Relaxed crystal structures

Mo2GaB2 (Pmmn), relaxed in PBEsol:
{"group": "Pmmn", "origin": 2, "cell": {"a": 3.162, "b": 3.114, "c": 11.109}, "sites": [["Mo", "2a", 0.25, 0.25, 0.0781], ["Mo", "2b", 0.25, 0.75, 0.2985], ["B", "2a", 0.25, 0.25, 0.8549], ["B", "2b", 0.25, 0.75, 0.7695], ["Ga", "2b", 0.25, 0.75, 0.5611]]}

Mo4Al3B4 (Immm), relaxed in r2SCAN:
{"group": "Immm", "cell": {"a": 3.172, "b": 3.118, "c": 25.418}, "sites": [["Al", "2a", 0, 0, 0], ["Al", "4i", 0, 0, 0.4425], ["Mo", "4i", 0, 0, 0.1189], ["Mo", "4j", 0.5, 0, 0.2842], ["B", "4i", 0, 0, 0.3519], ["B", "4j", 0.5, 0, 0.1864]]}

Mo2AlB2 (Pmmn), relaxed in r2SCAN:
{"group": "Pmmn", "origin": 2, "cell": {"a": 3.167, "b": 3.109, "c": 11.225}, "sites": [["Mo", "2a", 0.25, 0.25, 0.0782], ["Mo", "2b", 0.25, 0.75, 0.2985], ["B", "2a", 0.25, 0.25, 0.8557], ["B", "2b", 0.25, 0.75, 0.7692], ["Al", "2b", 0.25, 0.75, 0.5643]]}

Mo2Al3B2 (Cmmm), relaxed in r2SCAN:
{"group": "Cmmm", "cell": {"a": 3.112, "b": 16.85, "c": 3.226}, "sites": [["Al", "2a", 0, 0, 0], ["Al", "4j", 0, 0.414, 0.5], ["Mo", "4i", 0, 0.1766, 0], ["B", "4j", 0, 0.2777, 0.5]]}

Mo14Al11B14 (Cmmm), relaxed in r2SCAN:
{"group": "Cmmm", "cell": {"a": 3.106, "b": 89.748, "c": 3.185}, "sites": [["Al", "2a", 0, 0, 0], ["Al", "4j", 0, 0.4837, 0.5], ["Al", "4i", 0, 0.1252, 0], ["Al", "4j", 0, 0.3588, 0.5], ["Al", "4j", 0, 0.2031, 0.5], ["Al", "4i", 0, 0.2809, 0], ["Mo", "4i", 0, 0.0337, 0], ["Mo", "4i", 0, 0.4389, 0], ["Mo", "4j", 0, 0.0806, 0.5], ["Mo", "4j", 0, 0.392, 0.5], ["Mo", "4i", 0, 0.1582, 0], ["Mo", "4i", 0, 0.3139, 0], ["Mo", "4j", 0, 0.2361, 0.5], ["B", "4j", 0, 0.4581, 0.5], ["B", "4j", 0, 0.0528, 0.5], ["B", "4i", 0, 0.4112, 0], ["B", "4i", 0, 0.0996, 0], ["B", "4j", 0, 0.3331, 0.5], ["B", "4j", 0, 0.1774, 0.5], ["B", "4i", 0, 0.2553, 0]]}

Mo2PdB2 (Pmmn), relaxed in r2SCAN:
{"group": "Pmmn", "origin": 2, "cell": {"a": 3.202, "b": 3.078, "c": 11.41}, "sites": [["Mo", "2a", 0.25, 0.25, 0.0778], ["Mo", "2b", 0.25, 0.75, 0.2885], ["B", "2a", 0.25, 0.25, 0.8578], ["B", "2b", 0.25, 0.75, 0.7723], ["Pd", "2b", 0.25, 0.75, 0.5679]]}

Mo2AlB2 (P4/mbm), relaxed in r2SCAN:
{"group": "P4/mbm", "cell": {"a": 5.851, "c": 3.16}, "sites": [["Mo", "4g", 0.1744, 0.6744, 0], ["Al", "2b", 0, 0, 0.5], ["B", "4h", 0.388, 0.888, 0.5]]}
